Relaxed surfaces of ZnIr2S4 (Fd-3m)

Miller indices refer to the conventional cell with roughly a = 10.0 Å. A slab's termination, or an adsorbate's site, needn't be the most stable one. Unless it was free, the lattice is the bulk crystal's, which may come from another functional.

A (100) slab (24 Ir, 48 S and 12 Zn atoms), relaxed in r2SCAN with the first 30 atoms held:
84
Lattice="7.0683 0 0 0 14.1366 0 0 0 29.3142" pbc="T T F"
Zn 3.534 1.767 12.158
Zn 3.534 8.835 12.158
S 0 3.722 13.275
S 0 6.88 13.275
S 0 10.79 13.275
S 0 13.949 13.275
Ir 1.767 5.301 13.408
Ir 5.301 5.301 13.408
Ir 1.767 12.37 13.408
Ir 5.301 12.37 13.408
S 3.534 3.722 13.54
S 3.534 6.88 13.54
S 3.534 10.79 13.54
S 3.534 13.949 13.54
Zn 0 1.767 14.657
Zn 0 8.835 14.657
S 1.955 5.301 15.774
S 5.113 5.301 15.774
S 1.955 12.37 15.774
S 5.113 12.37 15.774
Ir 3.534 0 15.907
Ir 3.534 3.534 15.907
Ir 3.534 7.068 15.907
Ir 3.534 10.602 15.907
S 1.955 1.767 16.039
S 5.113 1.767 16.039
S 1.955 8.835 16.039
S 5.113 8.835 16.039
Zn 0 5.301 17.156
Zn 0 12.37 17.156
Zn 0 12.37 8.049
S 3.534 0.205 8.323
S 3.534 10.397 8.326
S 3.534 3.351 8.369
S 3.534 7.252 8.372
S 0 0.339 8.519
Ir 1.813 1.827 8.523
Ir 5.255 1.827 8.523
S 0 3.406 8.507
S 0 7.196 8.508
Ir 1.813 8.775 8.525
Ir 5.255 8.775 8.525
S 0 10.265 8.52
Zn 3.534 12.371 9.599
Zn 3.534 5.3 9.664
S 1.551 1.783 10.76
S 5.518 1.783 10.76
S 1.551 8.819 10.761
S 5.517 8.819 10.761
Ir 0 0.03 10.913
Ir 0 3.517 10.913
Ir 0 7.085 10.913
Ir 0 10.572 10.913
S 1.576 5.301 11.047
S 5.493 5.301 11.047
S 1.58 12.369 11.035
S 5.488 12.369 11.035
S 3.534 0.195 18.271
S 3.534 3.34 18.272
S 3.534 7.252 18.277
S 3.534 10.418 18.276
Ir 1.742 1.767 18.403
Ir 5.326 1.767 18.403
Ir 1.748 8.835 18.398
Ir 5.32 8.835 18.398
S 0 7.274 18.54
S 0 10.397 18.539
S 0 0.226 18.56
S 0 3.308 18.562
Zn 3.534 5.26 19.689
Zn 3.534 12.41 19.686
Ir 0 0.01 20.786
S 1.584 1.767 20.809
S 5.484 1.767 20.809
Ir 0 3.523 20.788
Ir 0 6.97 20.794
S 1.471 8.835 20.791
S 5.598 8.835 20.791
Ir 0 10.701 20.793
S 1.565 5.281 20.973
S 5.503 5.281 20.973
S 1.565 12.39 20.97
S 5.503 12.39 20.97
Zn 3.534 8.827 21.333

A (111) slab (16 Ir, 32 S and 8 Zn atoms), relaxed in r2SCAN:
56
Lattice="7.0683 0 0 0 12.2427 0 0 0 25.8625" pbc="T T F"
Ir 5.301 3.01 7.373
Zn 1.767 5.12 8.46
S 3.739 3.933 8.723
S 6.864 3.933 8.723
S 1.767 7.302 8.701
S 0.196 10.133 8.668
S 3.338 10.133 8.668
Zn 5.301 11.081 8.716
S 1.767 1.028 8.834
S 5.301 1.226 8.761
S 5.301 7.125 8.762
Ir 5.301 5.112 10.034
Ir 0.002 8.156 9.988
Ir 3.532 8.156 9.988
Ir 1.767 11.227 10.042
Ir 0.007 2.029 10.083
Ir 3.527 2.029 10.083
S 1.767 9.175 11.239
S 5.301 3.065 11.333
S 0.202 0.093 11.439
S 3.332 0.093 11.439
S 1.767 2.82 11.445
S 3.726 6.253 11.369
S 6.877 6.253 11.369
S 5.301 8.973 11.355
Zn 1.767 5.118 12.174
Zn 5.301 11.218 12.248
Ir 5.301 7.157 12.892
Ir 1.767 1.005 12.971
Zn 1.767 9.187 13.614
Zn 5.301 3.044 13.689
S 5.301 5.341 14.417
S 3.737 8.069 14.424
S 6.866 8.069 14.424
S 0.192 1.908 14.493
S 3.342 1.908 14.493
S 1.767 5.097 14.53
S 1.767 11.432 14.507
S 5.301 11.23 14.623
Ir 1.767 3.05 15.828
Ir 3.542 6.133 15.779
Ir 7.061 6.133 15.779
Ir 5.301 9.178 15.821
Ir 3.536 0.005 15.874
Ir 7.066 0.005 15.874
S 5.301 7.133 17.028
S 1.767 1.037 17.101
S 0.204 4.229 17.14
S 3.33 4.229 17.14
S 1.767 6.936 17.101
Zn 1.767 9.324 17.147
S 5.301 0.86 17.162
S 3.73 10.272 17.195
S 6.872 10.272 17.195
Zn 5.301 3.042 17.402
Ir 1.767 5.152 18.49

A (100) slab (12 Ir, 24 S and 6 Zn atoms), relaxed in r2SCAN with the first 14 atoms held:
42
Lattice="7.0683 0 0 0 7.0683 0 0 0 28.1975" pbc="T T F"
Zn 5.301 3.534 12.158
S 0.188 0 13.275
S 3.346 0 13.275
Ir 1.767 1.767 13.408
Ir 1.767 5.301 13.408
S 0.188 3.534 13.54
S 3.346 3.534 13.54
Zn 5.301 0 14.657
S 1.767 1.955 15.774
S 1.767 5.113 15.774
Ir 0 3.534 15.907
Ir 3.534 3.534 15.907
S 5.301 1.955 16.039
S 5.301 5.113 16.039
Zn 1.767 0 7.974
S 3.728 3.534 8.232
S 6.874 3.534 8.232
S 3.835 0 8.534
S 6.767 0 8.534
Ir 5.301 1.833 8.464
Ir 5.301 5.235 8.464
Zn 1.767 3.534 9.597
S 5.301 1.571 10.782
S 5.301 5.497 10.782
Ir 3.552 0 10.911
Ir 7.05 0 10.911
S 1.767 1.582 11.027
S 1.767 5.486 11.027
Zn 1.767 0 17.197
S 3.72 3.534 18.274
S 6.882 3.534 18.274
Ir 5.301 1.746 18.406
Ir 5.301 5.322 18.406
S 3.759 0 18.547
S 6.844 0 18.547
Zn 1.767 3.534 19.711
Ir 0.044 0 20.758
Ir 3.49 0 20.758
S 5.301 1.552 20.804
S 5.301 5.516 20.804
S 1.767 1.584 20.981
S 1.767 5.484 20.981

A (311) slab (16 Ir, 32 S and 8 Zn atoms), relaxed in r2SCAN with the first 22 atoms held:
56
Lattice="7.0683 0 0 -3.5342 11.7215 0 0 0 26.3758" pbc="T T F"
Ir 1.767 2.664 11.048
Ir 0 8.525 11.048
Ir 3.534 8.525 11.048
Zn 5.301 0.533 11.424
S -1.767 10.01 11.601
S 1.767 9.897 11.841
S 0.188 4.206 11.921
S 3.346 4.206 11.921
Ir 1.767 5.861 12.555
S 0.188 7.516 13.188
S 3.346 7.516 13.188
S 1.767 1.825 13.268
S 5.301 1.712 13.508
Zn -1.767 11.189 13.685
Ir 0 3.197 14.062
Ir 3.534 3.197 14.062
Ir 1.767 9.058 14.062
Zn -1.767 6.926 14.438
S 1.767 4.682 14.615
S 5.301 4.569 14.855
S 0.188 10.599 14.935
S 3.346 10.599 14.935
S 3.569 6.624 7.065
S 5.311 0.811 7.327
S 1.769 0.685 7.443
Ir -0.015 2.128 8.127
Ir 3.555 2.122 8.123
Ir -2.036 7.944 8.1
Zn 1.701 10.453 8.152
S 5.307 3.629 8.583
Zn 2.242 5.785 8.611
S 1.783 3.534 8.812
S -0.247 9.492 8.875
S 3.732 9.581 8.95
Ir -1.777 11.228 9.547
S 3.321 1.148 10.141
S 0.221 1.156 10.145
S -1.76 7.163 10.236
S 1.778 7.041 10.514
Zn 5.309 4.67 10.619
Ir 5.323 0.506 15.564
S -0.201 2.185 16.198
S 3.742 2.174 16.196
S 1.754 8.226 16.285
S -1.779 8.162 16.498
Zn 1.8 5.878 16.722
Zn 1.772 1.243 16.904
Ir 5.295 3.834 17.006
Ir 3.55 9.607 17.003
Ir -0.011 9.603 17.097
S 1.785 11.067 17.664
S -1.803 10.956 17.837
S -0.213 5.256 17.883
S 3.739 5.344 17.891
Ir -1.606 6.955 18.354
S -0.14 8.458 19.115

A (110) slab (12 Ir, 24 S and 6 Zn atoms), relaxed in r2SCAN with the first 14 atoms held:
42
Lattice="7.0683 0 0 0 9.9961 0 0 0 23.3433" pbc="T T F"
Ir 0 0 10.694
Ir 3.534 0 10.694
S 3.722 2.366 10.694
S 6.88 2.366 10.694
Zn 1.767 3.749 10.694
Zn 5.301 6.248 10.694
S 0.188 7.63 10.694
S 3.346 7.63 10.694
S 5.301 0.133 12.273
S 1.767 9.863 12.273
Ir 5.301 2.499 12.461
Ir 1.767 7.497 12.461
S 5.301 4.865 12.649
S 1.767 5.131 12.649
S 3.682 2.668 7.154
S 6.92 2.668 7.154
S 0.148 7.328 7.154
S 3.386 7.328 7.154
Ir 0 4.998 7.348
Ir 3.534 4.998 7.348
Zn 1.767 1.704 7.776
Zn 5.301 8.292 7.776
S 5.301 4.809 8.676
S 1.767 5.187 8.676
Ir 5.301 2.518 8.89
Ir 1.767 7.478 8.89
S 5.301 0.139 9.14
S 1.767 9.857 9.14
S 3.729 2.658 14.222
S 6.874 2.658 14.222
Ir 0 4.998 14.239
Ir 3.534 4.998 14.239
S 0.195 7.338 14.222
S 3.339 7.338 14.222
Zn 1.767 1.111 14.336
Zn 5.301 8.885 14.336
Ir 5.301 2.37 15.812
Ir 1.767 7.627 15.812
S 5.301 4.792 15.855
S 1.767 5.204 15.855
S 5.301 0.164 16.198
S 1.767 9.832 16.198
